Relaxed surfaces of Hg2CdSeS2 (Imm2)

Miller indices refer to the conventional cell with roughly a = 4.2 Å, b = 12.7 Å, c = 6.0 Å. A slab's termination, or an adsorbate's site, needn't be the most stable one. Unless it was free, the lattice is the bulk crystal's, which may come from another functional.

A (010) slab (2 Cd, 4 Hg, 4 S and 2 Se atoms), relaxed in r2SCAN:
12
Lattice="4.2448 0 0 0 5.9846 0 0 0 25.1109" pbc="T T F"
S 2.122 4.54 7.106
Hg 0 5.65 7.751
Cd 2.122 3.174 9.226
Se 0 1.632 9.479
S 2.122 4.583 11.417
Hg 0 0.038 11.695
Hg 2.122 3.03 13.415
S 0 1.591 13.694
Se 2.122 4.625 15.632
Cd 0 0.182 15.885
Hg 2.122 2.657 17.36
S 0 1.548 18.004

A (130) slab (10 Cd, 20 Hg, 20 S and 10 Se atoms), relaxed in r2SCAN:
60
Lattice="5.9846 0 0 0 17.9992 0 0 0 29.4717" pbc="T T F"
Cd 0.049 6.057 8.475
Hg 0.052 11.994 8.463
Hg 5.977 17.96 8.534
Se 4.331 4.302 8.576
Se 1.757 13.741 8.584
S 1.648 1.591 8.691
S 1.697 7.704 8.727
S 4.375 10.367 8.705
S 4.341 16.31 8.725
Cd 0.082 3.008 10.18
Hg 3.019 6.015 10.211
Hg 0.004 8.985 10.226
Cd 3.081 12.034 10.197
Hg 2.988 17.948 10.237
Hg 0.015 14.971 10.266
S 1.493 4.514 11.692
S 4.527 7.464 11.724
Se 4.534 1.512 11.756
Se 1.532 10.56 11.759
S 4.524 13.475 11.75
S 1.49 16.496 11.757
Hg 2.934 3.062 13.246
Hg 5.975 5.934 13.214
Cd 3.112 8.991 13.184
Hg 2.998 14.972 13.159
Cd 0.104 0.001 13.27
Hg 5.958 12.049 13.354
S 1.507 1.523 14.746
S 4.499 4.474 14.726
Se 1.533 7.512 14.712
S 4.514 10.457 14.735
S 1.522 13.539 14.736
Se 4.525 16.484 14.76
Hg 2.966 11.947 16.118
Hg 5.926 2.935 16.225
Cd 3.096 5.996 16.202
Hg 2.983 0.062 16.258
Hg 0.006 9.023 16.313
Cd 0.12 15.004 16.287
Se 1.542 4.485 17.716
S 4.482 7.499 17.714
S 1.532 10.52 17.721
Se 4.525 13.436 17.713
S 1.534 16.532 17.748
S 4.485 1.483 17.78
Hg 5.981 6.048 19.235
Hg 3.007 9.025 19.206
Hg 2.996 15.011 19.246
Cd 3.075 2.989 19.292
Cd 0.089 11.961 19.274
Hg 0.027 17.98 19.261
S 1.349 7.685 20.747
S 4.689 16.292 20.745
S 4.64 4.405 20.781
S 1.382 13.629 20.766
Se 1.339 1.694 20.895
Hg 2.984 6.036 20.937
Se 4.75 10.255 20.888
Hg 3.044 12.002 21.009
Cd 3.041 17.939 20.996

A (100) slab (5 Cd, 10 Hg, 10 S and 5 Se atoms), relaxed in r2SCAN:
30
Lattice="5.9846 0 0 0 12.7205 0 0 0 22.8695" pbc="T T F"
Se 1.556 6.36 6.955
S 1.504 2.135 7.054
S 1.504 10.585 7.054
Cd 0.404 0 7.639
Hg 0.314 4.226 7.723
Hg 0.314 8.495 7.723
Hg 2.838 2.171 9.197
Cd 2.971 6.36 9.195
Hg 2.838 10.549 9.197
Se 4.421 0 9.325
S 4.391 4.239 9.35
S 4.391 8.481 9.35
Cd 0.036 0 11.435
S 1.474 2.116 11.435
Hg 5.913 4.17 11.435
Se 1.484 6.36 11.435
Hg 5.913 8.551 11.435
S 1.474 10.604 11.435
Se 4.421 0 13.545
S 4.391 4.239 13.52
S 4.391 8.481 13.52
Hg 2.838 2.171 13.672
Cd 2.971 6.36 13.674
Hg 2.838 10.549 13.672
Hg 0.314 4.226 15.147
Hg 0.314 8.495 15.147
Cd 0.404 0 15.231
S 1.504 2.135 15.816
S 1.504 10.585 15.816
Se 1.556 6.36 15.915

A (132) slab (5 Cd, 10 Hg, 10 S and 5 Se atoms), relaxed in r2SCAN with the first 6 atoms held:
30
Lattice="7.3424 0 0 -0.015 10.3868 0 0 0 22.975" pbc="T T F"
Hg 4.833 6.932 11.427
Se 7.324 2.576 11.494
Hg 2.504 3.47 11.492
S 2.429 6.044 11.487
S 4.87 9.507 11.486
Cd 7.282 10.322 11.548
S 7.322 2.624 7.099
Se 2.338 6.026 7.052
S 4.821 9.536 7.128
Hg 6.965 0.26 7.716
Cd 2.166 3.561 7.805
Hg 4.549 7.145 7.756
Hg 6.158 3.463 9.182
Cd 1.227 6.797 9.323
Hg 3.744 10.348 9.278
S 3.744 2.545 9.418
S 6.129 6.028 9.383
Se 1.227 9.451 9.403
S 3.704 2.544 13.581
Se 6.153 6.026 13.581
S 1.265 9.477 13.563
Cd 6.102 3.381 13.744
Hg 1.35 6.905 13.739
Hg 3.732 10.331 13.687
Hg 7.078 0.192 15.193
Hg 2.093 3.653 15.177
Cd 4.552 7.132 15.278
S 7.307 2.589 15.828
S 2.407 6.03 15.85
Se 4.792 9.601 15.994
